Relaxed structures: HfSi2 on Si(001), with segregated W

The contact is strained to fit the semiconductor's face, in one or more orientations, and the learned potential PET-MAD chose the terminations. DFT then relaxed each cell, with the semiconductor's middle held.

A periodic cell with two interfaces (Hf14Si96W2), relaxed in r2SCAN:
112
Lattice="7.6929 0 0 0 7.6929 0 3.8444 -1.5443 35.9525" pbc="T T T"
Si 3.846 1.923 0.68
Si 7.693 1.923 0.68
Si 3.846 5.77 0.68
Si 7.693 5.77 0.68
Si 1.923 1.923 2.04
Si 5.77 1.923 2.04
Si 1.923 5.77 2.04
Si 5.77 5.77 2.04
Si 1.923 0 3.4
Si 5.77 0 3.4
Si 1.923 3.846 3.4
Si 5.77 3.846 3.4
Si 3.846 0 4.76
Si 7.693 0 4.76
Si 3.846 3.846 4.76
Si 7.693 3.846 4.76
Si 3.847 5.792 6.072
Si 7.692 5.791 6.087
Si 3.846 1.891 6.163
Si 7.692 1.895 6.175
Si 1.933 5.794 7.4
Si 5.759 5.794 7.402
Si 1.932 1.833 7.567
Si 5.759 1.834 7.567
Si 1.951 3.885 8.714
Si 5.739 3.885 8.717
Si 1.937 -0.141 9.003
Si 5.756 -0.139 9.005
Si 7.692 4.303 9.902
Si 3.843 4.346 10.022
Si 7.694 6.772 10.285
Si 3.846 6.728 10.405
Si 3.847 2.549 11.512
Si 7.692 2.53 11.452
Hf 5.731 0.511 11.849
Hf 1.964 0.509 11.851
Hf 7.701 5.182 12.574
W 3.839 5.068 12.701
Si 1.923 3.101 12.954
Si 5.772 3.105 12.951
Si 3.847 0.131 13.715
Si 7.695 0.141 13.717
Si 1.971 6.329 13.964
Si 5.724 6.323 13.958
Si 3.846 3.532 14.741
Si 7.696 3.519 14.751
Hf 1.926 1.443 15.224
Hf 5.768 1.438 15.216
Hf 7.701 6.042 15.925
Hf 3.841 6.066 15.971
Si 1.926 3.967 16.441
Si 5.77 3.974 16.438
Si 7.693 1.077 17.148
Si 3.848 1.076 17.156
Si 1.925 -0.388 17.485
Si 5.771 -0.377 17.48
Si 3.847 4.391 18.189
Si 7.694 4.4 18.185
Hf 5.774 2.342 18.666
Hf 9.617 2.335 18.684
Hf 3.853 -0.763 19.407
Hf 7.692 -0.768 19.395
Si 5.774 4.838 19.91
Si 9.619 4.831 19.929
Si 3.875 2.047 20.626
Si 7.669 2.045 20.62
Si 9.615 0.521 20.948
Si 5.775 0.555 20.939
Si 3.853 5.199 21.583
Si 7.688 5.202 21.576
W 5.772 3.244 22.035
Hf 9.615 3.157 22.172
Hf 3.885 0.06 22.735
Hf 7.662 0.066 22.737
Si 5.773 5.674 23.275
Si 9.618 5.762 23.302
Si 3.986 2.581 23.978
Si 7.557 2.583 23.977
Si 3.852 6.079 24.781
Si 7.691 6.082 24.78
Si 3.904 0.591 25.624
Si 7.638 0.594 25.622
Si 3.874 4.038 25.841
Si 7.667 4.039 25.839
Si 9.616 0.475 26.96
Si 5.772 0.45 27.056
Si 9.616 4.147 27.142
Si 5.771 4.177 27.2
Si 5.769 6.189 28.431
Si 9.615 6.191 28.362
Si 5.77 2.275 28.538
Si 9.616 2.263 28.509
Si 3.832 6.165 29.79
Si 7.706 6.165 29.791
Si 3.841 2.29 29.861
Si 7.698 2.29 29.861
Si 3.844 0.379 31.193
Si 7.691 0.379 31.193
Si 3.844 4.225 31.193
Si 7.691 4.225 31.193
Si 5.768 0.379 32.553
Si 9.614 0.379 32.553
Si 5.768 4.225 32.553
Si 9.614 4.225 32.553
Si 5.768 2.302 33.913
Si 9.614 2.302 33.913
Si 5.768 6.149 33.913
Si 9.614 6.149 33.913
Si 3.844 2.302 35.273
Si 7.691 2.302 35.273
Si 3.844 6.149 35.273
Si 7.691 6.149 35.273

A periodic cell with two interfaces (Hf16Si88W2), relaxed in r2SCAN:
106
Lattice="7.6929 0 0 0 7.6929 0 1.9296 -1.9426 33.8607" pbc="T T T"
Si 3.846 1.923 0.68
Si 7.693 1.923 0.68
Si 3.846 5.77 0.68
Si 7.693 5.77 0.68
Si 1.923 1.923 2.04
Si 5.77 1.923 2.04
Si 1.923 5.77 2.04
Si 5.77 5.77 2.04
Si 1.923 0 3.4
Si 5.77 0 3.4
Si 1.923 3.846 3.4
Si 5.77 3.846 3.4
Si 3.846 0 4.76
Si 7.693 0 4.76
Si 3.846 3.846 4.76
Si 7.693 3.846 4.76
Si 3.846 1.922 6.132
Si 7.692 1.908 6.115
Si 3.846 5.77 6.131
Si 7.693 5.785 6.114
Si 1.909 1.905 7.482
Si 5.783 1.907 7.482
Si 1.91 5.784 7.48
Si 5.783 5.784 7.479
Si 1.847 3.845 8.827
Si 5.858 3.847 8.824
Si 1.939 -0.002 8.894
Si 5.752 -0.002 8.898
Si 3.853 3.852 10.108
Si 3.841 0.007 10.411
Si 7.696 0.006 10.422
Si 7.696 3.854 10.386
Hf 1.871 1.875 11.311
Hf 5.822 1.877 11.309
Hf 1.873 5.837 11.31
Hf 5.818 5.835 11.31
W 3.865 3.853 12.516
Si 1.908 0.007 13.356
Si 5.781 0.008 13.351
Si 3.843 1.629 13.397
Si 7.696 1.927 13.376
Si 1.612 3.855 13.387
Si 6.094 3.855 13.403
Si 7.696 5.784 13.376
Si 3.842 6.079 13.397
Hf 7.677 0.009 15.443
Hf 3.834 3.854 15.394
Hf 3.868 0.007 15.516
Hf 7.714 3.855 15.517
Si 1.932 1.92 16.123
Si 5.768 1.965 16.132
Si 5.768 5.745 16.131
Si 1.932 5.79 16.123
Si 7.692 1.919 17.715
Si 3.856 1.966 17.706
Si 3.856 5.744 17.706
Si 7.692 5.79 17.715
Hf 5.754 0.008 18.324
Hf 1.91 3.855 18.324
Hf 1.947 0.009 18.398
Hf 5.792 3.855 18.447
Si 5.783 1.63 20.446
Si 3.532 3.856 20.44
Si 5.782 6.078 20.446
Si 3.843 0.008 20.493
Si 7.717 0.009 20.487
Si 1.929 1.927 20.469
Si 8.013 3.856 20.457
Si 1.929 5.785 20.468
W 5.76 3.853 21.331
Hf 3.803 1.879 22.537
Hf 7.753 1.876 22.535
Hf 3.804 5.837 22.537
Hf 7.75 5.841 22.534
Si 1.93 0.004 23.432
Si 5.785 0.006 23.442
Si 1.934 3.852 23.468
Si 5.778 3.846 23.741
Si 3.876 -0.017 24.956
Si 7.687 -0.018 24.961
Si 3.775 3.829 25.031
Si 7.783 3.832 25.027
Si 3.84 1.889 26.375
Si 7.716 1.89 26.374
Si 3.842 5.767 26.377
Si 7.715 5.768 26.378
Si 1.931 1.889 27.744
Si 5.778 1.903 27.726
Si 1.932 5.765 27.745
Si 5.778 5.751 27.728
Si 1.93 -0.019 29.101
Si 5.776 -0.019 29.101
Si 1.93 3.827 29.101
Si 5.776 3.827 29.101
Si 3.853 -0.019 30.461
Si 7.699 -0.019 30.461
Si 3.853 3.827 30.461
Si 7.699 3.827 30.461
Si 3.853 1.904 31.821
Si 7.699 1.904 31.821
Si 3.853 5.75 31.821
Si 7.699 5.75 31.821
Si 1.93 1.904 33.181
Si 5.776 1.904 33.181
Si 1.93 5.75 33.181
Si 5.776 5.75 33.181
